Relaxed crystal structures

Cs2InAlO4 (I-4), relaxed in HSE06:
{"group": "I-4", "cell": {"a": 6.018, "c": 8.389}, "sites": [["In", "2a", 0, 0, 0], ["Al", "2c", 0, 0.5, 0.25], ["Cs", "2b", 0, 0, 0.5], ["Cs", "2d", 0, 0.5, 0.75], ["O", "8g", 0.0866, 0.2706, 0.1331]]}

Cs2InPO4 (P213), relaxed in HSE06:
{"group": "P2_13", "cell": {"a": 8.91}, "sites": [["P", "4a", -0.0381, -0.0381, -0.0381], ["O", "4a", 0.0598, 0.0598, 0.0598], ["O", "12b", 0.0254, -0.2016, -0.0515], ["In", "4a", 0.2838, 0.2838, 0.2838], ["Cs", "4a", 0.5197, 0.5197, 0.5197], ["Cs", "4a", 0.7467, 0.7467, 0.7467]]}

CsInReO4Br3 (P1), relaxed in HSE06:
{"group": "P1", "cell": {"a": 7.576, "b": 7.755, "c": 7.225, "alpha": 68.3, "beta": 82.39, "gamma": 57.48}, "sites": [["Cs", "1a", 0.97, 0.99, 0.95], ["In", "1a", 0.3424, 0.2338, 0.4204], ["Br", "1a", 0.4118, 0.1366, 0.7878], ["Br", "1a", 0.4792, 0.4294, 0.147], ["Br", "1a", 0.1031, 0.1238, 0.3656], ["O", "1a", 0.0523, 0.5738, 0.4119], ["Re", "1a", 0.862, 0.6685, 0.5738], ["O", "1a", 0.639, 0.9074, 0.4327], ["O", "1a", 0.8041, 0.4754, 0.706], ["O", "1a", 0.9522, 0.7226, 0.7351]]}

CsInWO4Br2 (C2/m), relaxed in HSE06:
{"group": "C2/m", "cell": {"a": 10.202, "b": 10.211, "c": 8.72, "beta": 93.38}, "sites": [["Cs", "4g", 0, 0.2356, 0], ["W", "4h", 0, 0.2515, 0.5], ["In", "4i", 0.7469, 0, 0.3836], ["Br", "4i", 0.7349, 0, 0.0832], ["Br", "4i", 0.7658, 0, 0.6818], ["O", "8j", 0.5944, 0.1499, 0.3809], ["O", "8j", 0.8965, 0.1526, 0.3779]]}

CsInWO4BrCl (C2/m), relaxed in HSE06:
{"group": "C2/m", "cell": {"a": 10.188, "b": 10.218, "c": 8.47, "beta": 96.46}, "sites": [["Cs", "4g", 0, 0.2215, 0], ["W", "4h", 0, 0.2527, 0.5], ["In", "4i", 0.7449, 0, 0.3777], ["Br", "4i", 0.72, 0, 0.0681], ["Cl", "4i", 0.7834, 0, 0.6681], ["O", "8j", 0.5917, 0.149, 0.3796], ["O", "8j", 0.8933, 0.1542, 0.3703]]}

CsIn(TeO3)Br2 (P-1), relaxed in HSE06:
{"group": "P-1", "cell": {"a": 8.636, "b": 6.12, "c": 9.172, "alpha": 82.68, "beta": 109.03, "gamma": 84.19}, "sites": [["Cs", "2i", 0.7952, 0.2157, 0.5471], ["In", "2i", 0.3291, 0.1981, 0.8662], ["Te", "2i", 0.7914, 0.2606, 0.0697], ["O", "2i", 0.8662, 0.0004, 0.2194], ["O", "2i", 0.5767, 0.1796, 0.0211], ["O", "2i", 0.7753, 0.459, 0.2039], ["Br", "2i", 0.2199, 0.217, 0.1168], ["Br", "2i", 0.3968, 0.2272, 0.6081]]}

CsIn(TeO3)BrCl (P-1), relaxed in HSE06:
{"group": "P-1", "cell": {"a": 8.06, "b": 5.987, "c": 9.172, "alpha": 89.81, "beta": 108.96, "gamma": 83.33}, "sites": [["Cs", "2i", 0.8096, 0.2958, 0.5705], ["In", "2i", 0.321, 0.192, 0.8802], ["Te", "2i", 0.8237, 0.2539, 0.058], ["O", "2i", 0.9009, 0.0008, 0.1934], ["O", "2i", 0.5915, 0.1771, 0.0166], ["O", "2i", 0.8145, 0.4776, 0.1967], ["Cl", "2i", 0.245, 0.2769, 0.1315], ["Br", "2i", 0.3826, 0.1737, 0.618]]}

CsIn(TeO3)BrCl (P-1), relaxed in HSE06:
{"group": "P-1", "cell": {"a": 8.348, "b": 6.061, "c": 8.997, "alpha": 83.98, "beta": 107.94, "gamma": 82.48}, "sites": [["Cs", "2i", 0.7751, 0.2261, 0.5387], ["In", "2i", 0.3253, 0.2031, 0.8694], ["Te", "2i", 0.8052, 0.2484, 0.0628], ["O", "2i", 0.8808, -0.0164, 0.2101], ["O", "2i", 0.5826, 0.1751, 0.0175], ["O", "2i", 0.7861, 0.4516, 0.2003], ["Br", "2i", 0.2298, 0.2408, 0.1388], ["Cl", "2i", 0.3869, 0.2201, 0.6177]]}

CsIn(SeO3)Br2 (P-1), relaxed in HSE06:
{"group": "P-1", "cell": {"a": 9.582, "b": 6.208, "c": 9.128, "alpha": 79.66, "beta": 116.95, "gamma": 86.19}, "sites": [["Cs", "2i", 0.8041, 0.179, 0.6145], ["In", "2i", 0.3338, 0.2023, 0.8336], ["Se", "2i", 0.7493, 0.2637, 0.1323], ["O", "2i", 0.8405, 0.0259, 0.2833], ["O", "2i", 0.5702, 0.1685, 0.043], ["O", "2i", 0.7193, 0.4368, 0.2421], ["Br", "2i", 0.1847, 0.2209, 0.0138], ["Br", "2i", 0.3981, 0.2406, 0.5853]]}

CsIn(TeO3)BrCl (P21/c), relaxed in HSE06:
{"group": "P2_1/c", "cell": {"a": 8.585, "b": 6.003, "c": 18.076, "beta": 113.19}, "sites": [["Cs", "4e", 0.7862, 0.1572, 0.7768], ["In", "4e", 0.33, 0.1625, 0.9278], ["Te", "4e", 0.8071, 0.3023, 0.0441], ["O", "4e", 0.8747, 0.0725, 0.1201], ["O", "4e", 0.5839, 0.1945, 0.012], ["O", "4e", 0.797, 0.5287, 0.1127], ["Br", "4e", 0.2398, 0.2279, 0.0579], ["Cl", "4e", 0.3987, 0.1586, 0.808]]}

CsIn(TeO3)BrCl (P21/c), relaxed in HSE06:
{"group": "P2_1/c", "cell": {"a": 9.183, "b": 11.314, "c": 10.377, "beta": 113.72}, "sites": [["Cs", "4e", 0.3231, 0.3849, 0.1564], ["In", "4e", 0.998, 0.8963, 0.1274], ["Te", "4e", 0.8602, 0.2247, 0.0723], ["O", "4e", 0.8909, 0.2638, -0.0887], ["O", "4e", 0.9702, 0.0825, 0.0768], ["O", "4e", 0.0276, 0.3104, 0.2007], ["Br", "4e", 0.2845, 0.963, 0.3293], ["Cl", "4e", 0.7029, 0.8801, 0.0135]]}

CsIn(TeO3)BrCl (P21/c), relaxed in r2SCAN:
{"group": "P2_1/c", "cell": {"a": 8.156, "b": 5.949, "c": 17.638, "beta": 113.09}, "sites": [["Cs", "4e", 0.2104, 0.226, 0.4771], ["In", "4e", 0.3292, 0.7348, 0.6874], ["Te", "4e", 0.1849, 0.2287, 0.2164], ["Br", "4e", 0.2446, 0.7463, 0.3277], ["Cl", "4e", 0.404, 0.72, 0.5653], ["O", "4e", 0.1065, 0.5047, 0.6393], ["O", "4e", 0.1791, 0.0366, 0.6444], ["O", "4e", 0.423, 0.1194, 0.2376]]}

CsInWO4BrCl (P-1), relaxed in HSE06:
{"group": "P-1", "cell": {"a": 7.26, "b": 7.261, "c": 8.767, "alpha": 102, "beta": 102.54, "gamma": 83.64}, "sites": [["Cs", "2i", 0.7026, 0.1983, 0.4303], ["In", "2i", 0.177, 0.3035, 1.0084], ["W", "2i", 0.6746, 0.2095, 0.9393], ["O", "2i", -0.1465, 0.3812, 0.9796], ["O", "2i", 0.7813, 0.0065, 0.0136], ["O", "2i", 0.5177, 0.6981, -0.0353], ["O", "2i", 0.5922, 0.1473, 0.7376], ["Br", "2i", 0.1958, 0.3265, 0.3071], ["Cl", "2i", 0.1234, 0.246, 0.7211]]}

CsInWO4BrCl (Cmce), relaxed in HSE06:
{"group": "Cmce", "cell": {"a": 10.214, "b": 10.186, "c": 16.821}, "sites": [["Cs", "8d", 0.221, 0, 0], ["W", "8e", 0.25, 0.9502, 0.25], ["In", "8f", 0, 0.6957, 0.1888], ["Br", "8f", 0, 0.7127, 0.0341], ["Cl", "8f", 0, 0.6788, 0.3341], ["O", "16g", 0.1552, 0.5481, 0.1843], ["O", "16g", 0.148, 0.8502, 0.1908]]}
